Relaxed structures from a DFT study of one Al atom on free-standing monolayer 1T-ZrS2 with one S vacancy in the upper face

They can include metastable forms and reference structures, such as a clean host or a free molecule. Learned potentials proposed many of the starting structures, and made any amorphous part.

A slab (AlS31Zr16, net moment 1 μB), relaxed in r2SCAN+rVV10:
48
Lattice="14.7135 0 0 -7.3568 12.7423 0 0 0 17" pbc="T T F"
S 0.13 2.165 6.738
S 10.754 2.284 6.748
S 5.546 11.547 6.739
S 3.787 2.173 7.011
S -1.877 5.332 6.995
S 1.93 5.32 6.988
S 3.712 8.411 6.992
S 7.367 8.373 7.012
S -0.012 8.502 7.018
S -5.54 11.693 7.008
S 1.8 11.701 6.997
S 7.292 2.164 7.106
S 9.125 5.343 7.103
S -3.72 8.484 7.076
S -1.851 11.722 7.075
S 5.529 5.301 7.155
Zr 12.742 1.139 7.596
Zr 1.97 1.153 8.241
Zr 7.344 10.457 8.242
Zr 0.033 4.3 8.294
Zr 3.651 10.567 8.299
Zr 9.162 1.094 8.434
Zr 10.988 4.261 8.427
Zr -1.845 7.442 8.468
Zr 1.81 7.451 8.465
Zr -3.681 10.621 8.487
Zr -0.01 10.621 8.473
Zr 5.553 1.056 8.611
Zr 3.684 4.289 8.583
Zr 5.482 7.404 8.584
Zr 9.218 7.401 8.61
Zr 7.34 4.252 8.66
S 11.327 0.078 9.622
S 12.952 2.9 9.62
S 1.731 3.1 9.824
S 5.539 9.69 9.824
S 3.545 0.041 9.897
S 9.268 3.147 9.947
S -0.005 6.294 9.872
S -1.85 9.563 9.921
S 1.906 9.601 9.877
S 9.094 9.651 9.897
S 7.425 -0.001 9.967
S -3.642 6.315 9.963
S 3.642 6.394 10.008
S 5.483 3.189 10.063
S 7.339 6.401 10.058
Al 13.607 0.648 10.262

A slab (AlS31Zr16, net moment 1 μB), relaxed in r2SCAN+rVV10:
48
Lattice="14.7135 0 0 -7.3568 12.7423 0 0 0 17" pbc="T T F"
S 7.354 8.171 6.749
S -5.418 11.768 6.735
S 5.414 11.768 6.736
S -0.003 2.094 7.005
S 3.774 2.189 7.011
S 10.935 2.189 7.011
S -3.68 8.447 6.995
S 3.675 8.447 6.996
S -0.002 8.477 7.017
S -1.786 11.75 6.99
S 1.782 11.75 6.99
S 5.52 5.23 7.104
S 9.189 5.23 7.103
S -1.872 5.275 7.073
S 1.867 5.275 7.073
S 7.354 2.134 7.156
Zr 7.355 10.464 7.597
Zr 1.98 1.126 8.239
Zr 12.729 1.126 8.24
Zr -3.62 10.617 8.295
Zr 3.616 10.617 8.296
Zr 5.526 7.384 8.432
Zr 9.183 7.383 8.432
Zr -0.002 4.241 8.484
Zr -1.838 7.42 8.468
Zr 1.833 7.42 8.468
Zr -0.002 10.581 8.463
Zr 5.556 1.042 8.583
Zr 9.153 1.042 8.583
Zr 3.691 4.277 8.609
Zr 11.018 4.277 8.609
Zr 7.354 4.228 8.658
S 5.727 9.766 9.621
S 8.982 9.766 9.621
S -3.811 12.689 9.822
S 3.805 12.689 9.823
S 1.805 3.046 9.894
S 12.904 3.047 9.895
S -0.002 6.356 9.919
S 7.355 6.449 9.948
S -1.912 9.588 9.873
S 1.907 9.588 9.873
S -3.712 6.427 9.963
S 3.707 6.427 9.963
S -0.002 12.695 10.006
S 5.499 3.151 10.059
S 9.21 3.151 10.059
Al 7.355 11.459 10.265

A slab (AlS31Zr16, net moment 1 μB), relaxed in r2SCAN+rVV10:
48
Lattice="14.7135 0 0 -7.3568 12.7423 0 0 0 17" pbc="T T F"
S -0.159 2.152 6.741
S -5.572 11.531 6.74
S 3.931 2.27 6.753
S 10.901 2.16 7.018
S -1.957 5.308 6.997
S 1.851 5.319 7.002
S -3.74 8.397 6.997
S 7.32 8.366 7.017
S -0.014 8.489 7.025
S -1.825 11.688 7.002
S 5.513 11.681 7.015
S 7.393 2.152 7.108
S 5.558 5.329 7.107
S 3.693 8.471 7.079
S 1.824 11.708 7.08
S 9.156 5.29 7.16
Zr 1.944 1.124 7.599
Zr 12.718 1.139 8.252
Zr -0.058 4.282 8.299
Zr 7.343 10.451 8.251
Zr -3.679 10.555 8.299
Zr 5.522 1.08 8.438
Zr 3.697 4.247 8.436
Zr -1.837 7.438 8.47
Zr 1.821 7.428 8.476
Zr -0.015 10.608 8.477
Zr 3.655 10.607 8.494
Zr 9.132 1.046 8.613
Zr 11 4.277 8.588
Zr 5.469 7.391 8.613
Zr 9.199 7.393 8.588
Zr 7.342 4.24 8.66
S 3.361 0.063 9.627
S 1.731 2.877 9.626
S -1.761 3.091 9.83
S -5.564 9.679 9.83
S 11.14 0.028 9.903
S -0.023 6.278 9.877
S 1.823 9.549 9.927
S -1.933 9.585 9.879
S 5.592 9.638 9.903
S 5.42 3.133 9.952
S 3.616 6.302 9.969
S -3.668 6.381 10.01
S -0.093 12.725 9.97
S 9.202 3.174 10.064
S 7.347 6.387 10.064
Al 1.077 0.621 10.261

A slab (AlS31Zr16, net moment 1 μB), relaxed in r2SCAN+rVV10:
48
Lattice="14.7135 0 0 -7.3568 12.7423 0 0 0 17" pbc="T T F"
Al 7.353 10.692 6.217
S 3.809 2.188 7.497
S 10.902 2.187 7.499
S -0.003 2.026 7.627
S -1.865 5.328 7.597
S 1.861 5.329 7.598
S -0.001 8.494 7.62
S 7.356 2.142 7.687
S 5.555 5.36 7.686
S 9.155 5.359 7.688
S -3.732 8.518 7.721
S 3.729 8.518 7.723
S 7.355 8.583 7.73
S -1.877 11.666 7.697
S 1.875 11.665 7.698
S -5.736 11.606 7.925
S 5.73 11.606 7.928
Zr 2.082 1.253 8.84
Zr 12.627 1.252 8.844
Zr -0.001 4.267 9.001
Zr 5.582 1.076 9.146
Zr 9.127 1.075 9.149
Zr 3.715 4.339 9.099
Zr 10.995 4.339 9.101
Zr -1.827 7.425 9.068
Zr 1.823 7.426 9.07
Zr -0.001 10.612 9.07
Zr 7.354 4.27 9.174
Zr 5.444 7.369 9.241
Zr 9.264 7.37 9.238
Zr -3.629 10.586 9.209
Zr 3.628 10.586 9.213
Zr 7.354 10.239 9.483
S 1.82 3.124 10.444
S 12.888 3.127 10.445
S 3.601 0.076 10.481
S 11.107 0.077 10.485
S -0.002 6.329 10.5
S 7.354 -0.001 10.608
S 5.49 3.2 10.571
S 9.219 3.201 10.573
S -3.616 6.361 10.643
S 3.609 6.36 10.643
S 7.356 6.356 10.63
S -1.799 9.536 10.582
S 1.794 9.537 10.583
S -5.401 9.521 10.778
S 5.397 9.522 10.783

A slab (AlS31Zr16, net moment 1 μB), relaxed in r2SCAN+rVV10:
48
Lattice="14.7135 0 0 -7.3568 12.7423 0 0 0 17" pbc="T T F"
Al 14.712 0 6.198
S 3.81 2.202 7.739
S 10.899 2.202 7.738
S 7.355 8.342 7.739
S -0.002 1.988 7.839
S -1.865 5.291 7.811
S 1.861 5.291 7.811
S -3.709 8.485 7.811
S -0.002 8.496 7.781
S 3.705 8.485 7.811
S -5.638 11.75 7.841
S -1.846 11.711 7.811
S 1.842 11.711 7.811
S 5.634 11.75 7.84
S 7.354 2.155 7.878
S 5.541 5.296 7.878
S 9.168 5.296 7.878
Zr 2.123 1.228 9.096
Zr 12.586 1.228 9.095
Zr 7.354 10.289 9.097
Zr -1.837 7.437 9.211
Zr 1.833 7.437 9.21
Zr -0.002 10.615 9.211
Zr 5.597 1.061 9.344
Zr 9.112 1.061 9.344
Zr -0.002 4.313 9.256
Zr 3.715 4.321 9.344
Zr 10.994 4.32 9.344
Zr 5.472 7.364 9.345
Zr 9.237 7.364 9.345
Zr -3.624 10.587 9.257
Zr 3.62 10.587 9.256
Zr 7.355 4.248 9.402
S 3.605 0.012 10.678
S 11.104 0.012 10.678
S 1.811 3.12 10.678
S 12.899 3.12 10.678
S -0.002 6.37 10.694
S -1.843 9.559 10.694
S 1.839 9.559 10.694
S 5.56 9.614 10.679
S 9.149 9.614 10.679
S 5.495 3.175 10.802
S 9.214 3.175 10.802
S -3.635 6.398 10.78
S 3.631 6.399 10.78
S 7.355 6.396 10.802
S -0.002 12.691 10.78

A slab (AlS31Zr16, net moment 1 μB), relaxed in r2SCAN+rVV10:
48
Lattice="14.7135 0 0 -7.3568 12.7423 0 0 0 17" pbc="T T F"
Al -0.002 0.001 6.918
S -0.001 2.185 6.901
S -5.468 11.652 6.901
S 5.464 11.652 6.9
S 3.683 2.129 7.133
S 11.025 2.129 7.132
S -1.872 5.291 7.115
S 1.868 5.291 7.115
S -3.712 8.479 7.115
S -0.002 8.496 7.089
S 3.708 8.478 7.113
S 7.355 8.487 7.132
S -1.843 11.718 7.115
S 1.838 11.718 7.114
S 7.354 2.154 7.195
S 5.541 5.295 7.194
S 9.168 5.296 7.195
Zr -0.002 4.344 8.541
Zr -1.843 7.433 8.53
Zr 1.839 7.434 8.529
Zr -3.598 10.572 8.541
Zr -0.001 10.622 8.529
Zr 3.595 10.573 8.538
Zr 5.553 1.066 8.629
Zr 9.156 1.067 8.628
Zr 1.988 1.151 8.614
Zr 12.72 1.15 8.612
Zr 3.699 4.28 8.628
Zr 11.011 4.279 8.628
Zr 5.499 7.4 8.627
Zr 9.209 7.399 8.629
Zr 7.355 10.444 8.612
Zr 7.355 4.248 8.715
S -1.784 3.156 10.029
S 1.78 3.157 10.03
S -0.002 6.374 10.006
S -5.518 9.623 10.029
S -1.84 9.557 10.005
S 1.837 9.558 10.005
S 5.513 9.622 10.029
S -3.735 12.709 10.03
S 3.731 12.709 10.029
S 5.488 3.172 10.1
S 9.221 3.171 10.1
S -3.65 6.389 10.062
S 3.647 6.39 10.062
S 7.355 6.404 10.1
S -0.002 12.708 10.063

A slab (AlS31Zr16, net moment 1 μB), relaxed in r2SCAN+rVV10:
48
Lattice="14.7135 0 0 -7.3568 12.7423 0 0 0 17" pbc="T T F"
S -0.003 2.186 6.697
S 3.806 2.232 6.867
S 10.903 2.233 6.868
S -1.919 5.355 6.888
S 1.914 5.355 6.888
S 7.355 8.324 6.926
S -0.002 8.518 6.931
S -5.577 11.658 6.862
S -1.847 11.719 6.947
S 1.842 11.719 6.947
S 5.572 11.658 6.862
S 7.354 2.156 7.032
S 5.544 5.306 7.041
S 9.166 5.306 7.042
S -3.733 8.469 6.973
S 3.729 8.469 6.973
Zr 1.938 1.129 7.994
Zr 12.772 1.128 7.995
Zr -0.002 4.298 8.176
Zr 7.354 10.359 8.158
Zr -1.826 7.434 8.36
Zr 1.822 7.434 8.359
Zr -3.664 10.607 8.36
Zr -0.002 10.624 8.366
Zr 3.659 10.608 8.36
Zr 5.537 1.069 8.456
Zr 9.173 1.069 8.456
Zr 3.678 4.26 8.451
Zr 11.033 4.257 8.453
Zr 5.465 7.353 8.519
Zr 9.244 7.352 8.52
Zr 7.355 4.239 8.571
S 3.502 0.057 9.708
S 11.206 0.057 9.709
S -1.717 3.092 9.788
S 1.712 3.091 9.788
S -0.002 6.315 9.772
S -1.86 9.58 9.818
S 1.855 9.58 9.817
S 5.588 9.64 9.794
S 9.121 9.64 9.794
S 5.458 3.156 9.937
S 9.25 3.155 9.939
S -3.613 6.378 9.902
S 3.609 6.378 9.901
S -0.002 12.732 9.872
S 7.355 6.383 9.97
Al -0.003 1.549 10.303
